Relaxed structures from a DFT study of Al on Ga's site next to Hf on In's site in InGaZnO4 (P2/m); Ga and Zn ordered in rows, on the In site with 6 O at 2.17 to 2.23 Å

They can include metastable forms, forms that only their symmetry keeps from distorting, and reference structures, such as a clean host or a free molecule. Many lattices were held, and may come from another functional. Learned potentials proposed many of the starting structures, and made any amorphous part.

A supercell with the defect (1 Al, 23 Ga, 1 Hf, 23 In, 96 O and 24 Zn atoms, charge +1), relaxed in r2SCAN:
168
Lattice="-6.6269 -7.6318 8.5523 -6.6422 7.5823 -8.6074 -3.3892 -9.5682 -8.6349" pbc="T T T"
O -9.956 -1.954 -14.932
O -13.337 -5.788 -12.829
O -6.701 -5.775 -12.805
O -8.334 -2.934 -12.814
O -9.989 -0.061 -12.834
O -10.006 -5.759 -12.689
O -11.652 -2.941 -12.735
O -8.323 2.79 -12.669
In -9.989 -1.985 -11.77
In -11.678 -4.828 -11.674
In -8.358 -4.823 -11.67
In -6.688 -1.966 -11.655
In -8.346 0.88 -11.651
O -11.702 -6.75 -10.681
O -6.715 -3.882 -10.653
O -8.392 -1.043 -10.654
O -8.365 -6.728 -10.558
O -10.021 -3.838 -10.541
Ga -14.997 -6.761 -8.651
Zn -11.693 -6.742 -8.694
Zn -5.042 -6.721 -8.673
Zn -6.693 -3.863 -8.671
Zn -8.334 -0.999 -8.679
Ga -6.725 -9.587 -8.616
Ga -8.38 -6.728 -8.615
Ga -10.03 -3.875 -8.601
Ga -5.018 -1.002 -8.577
Ga -6.67 1.86 -8.575
O -13.392 -7.764 -8.521
O -6.759 -7.7 -8.409
O -8.412 -4.839 -8.421
O -6.687 3.75 -8.443
O -9.986 -7.654 -8.318
O -11.644 -4.796 -8.308
O -4.98 -4.781 -8.292
O -10.106 -1.953 -8.327
O -6.633 -1.923 -8.29
O -8.281 0.934 -8.296
O -13.367 -9.623 -6.506
O -6.736 -9.613 -6.478
O -15.005 -6.771 -6.534
O -8.396 -6.742 -6.473
O -10.038 -3.898 -6.467
O -8.335 4.691 -6.473
O -9.976 -9.558 -6.39
O -11.627 -6.696 -6.364
O -4.958 -6.679 -6.356
O -3.386 -3.866 -6.443
O -5.035 -1.016 -6.439
O -6.695 1.863 -6.443
O -13.256 -3.78 -6.336
O -6.624 -3.822 -6.348
O -8.264 -0.957 -6.35
O -9.914 1.891 -6.345
O -4.927 4.761 -6.31
Ga -14.965 -10.555 -6.221
Ga -8.357 -10.529 -6.192
Ga -10.002 -7.669 -6.17
Ga -3.342 -7.658 -6.177
Ga -11.66 -4.806 -6.161
Ga -4.999 -4.786 -6.16
Zn -11.684 -10.537 -6.091
Zn -5.018 -10.521 -6.115
Zn -13.321 -7.711 -6.093
Zn -6.682 -7.665 -6.115
Zn -8.329 -4.815 -6.064
Zn -9.962 -1.959 -6.134
Ga -6.648 -1.935 -6.139
Ga -8.296 0.928 -6.136
Zn -4.988 0.927 -6.057
Zn -3.321 -1.927 -6.046
Zn -6.626 3.798 -6.037
O -11.753 -1.076 -5.853
O -8.366 -10.532 -4.246
O -9.991 -7.683 -4.222
O -11.65 -4.812 -4.212
O -5.014 -4.785 -4.217
O -6.667 -1.94 -4.198
O -8.312 0.916 -4.191
O -10.001 -13.378 -4.127
O -11.639 -10.528 -4.114
O -13.299 -7.682 -4.111
O -6.67 -7.644 -4.131
O -8.301 -4.809 -4.085
O -9.917 -1.958 -4.11
O -3.33 -1.917 -4.067
O -4.969 0.943 -4.075
O -11.595 0.954 -4.11
Hf -11.671 -1.031 -3.517
In -6.698 -9.578 -3.18
In -5.013 -6.689 -3.157
In -11.669 -12.444 -3.11
In -8.352 -12.427 -3.105
In -9.998 -9.582 -3.086
In -11.647 -6.736 -3.106
In -8.326 -6.726 -3.076
In -13.32 -3.901 -3.068
In -9.973 -3.877 -3.07
In -6.663 -3.852 -3.073
In -3.354 -3.841 -3.064
In -8.302 -0.99 -3.051
In -5.003 -0.978 -3.069
In -9.952 1.875 -3.052
In -6.639 1.884 -3.063
In -3.328 1.893 -3.055
In -1.71 -0.976 -3.018
O -11.666 -2.775 -2.21
O -11.698 -14.374 -2.104
O -6.712 -11.444 -2.069
O -8.319 -8.652 -2.068
O -5.021 -8.613 -2.052
O -10.008 -5.787 -2.074
O -3.4 -5.772 -2.053
O -5.026 -2.9 -2.061
O -10.095 -0.117 -2.073
O -6.668 -0.033 -2.053
O -8.365 -14.331 -1.991
O -9.998 -11.486 -1.975
O -11.645 -8.634 -1.969
O -13.294 -5.79 -1.972
O -8.32 -2.91 -1.965
O -6.637 -5.782 -1.942
O -1.698 -2.884 -1.922
O -3.335 -0.009 -1.924
Ga -5.01 -8.603 -0.207
Zn -11.625 -2.885 -0.2
Zn -6.683 -11.429 -0.089
Zn -8.29 -8.634 -0.083
Zn -9.975 -5.77 -0.085
Zn -3.342 -5.733 -0.078
Zn -5.003 -2.883 -0.081
Ga -9.999 -0.069 -0.111
Zn -6.658 -0.023 -0.067
Ga -9.997 -11.485 -0.033
Ga -6.674 -5.767 -0.003
Ga -8.333 -2.903 -0.016
Ga -1.684 -2.878 0.022
O -8.382 -1.011 0.111
O -9.96 -15.3 0.22
O -8.372 -12.449 0.161
O -10.013 -9.597 0.17
O -11.686 -6.75 0.177
O -6.711 -3.881 0.177
O -9.951 -3.823 0.244
O -1.696 -0.977 0.174
O -5.047 -6.796 0.275
O -8.272 -6.705 0.294
O -3.298 -3.804 0.31
O -11.582 -0.982 0.291
O -4.944 -0.947 0.31
O -6.509 -9.471 0.463
O -6.693 -5.759 2.132
O -8.347 -2.899 2.106
O -9.894 -5.72 2.231
O -8.196 -8.606 2.267
O -4.928 -2.847 2.259
Ga -8.287 -6.711 2.446
Ga -9.948 -3.832 2.44
Zn -8.308 -12.415 2.508
Al -6.657 -9.555 2.457
Zn -4.981 -6.668 2.47
Zn -6.644 -3.82 2.527
Ga -3.307 -3.804 2.467
O -6.745 -9.606 4.368
O -8.289 -6.706 4.391
In -6.64 -5.718 5.529
O -6.537 -7.736 6.396
Zn -6.605 -7.654 8.397
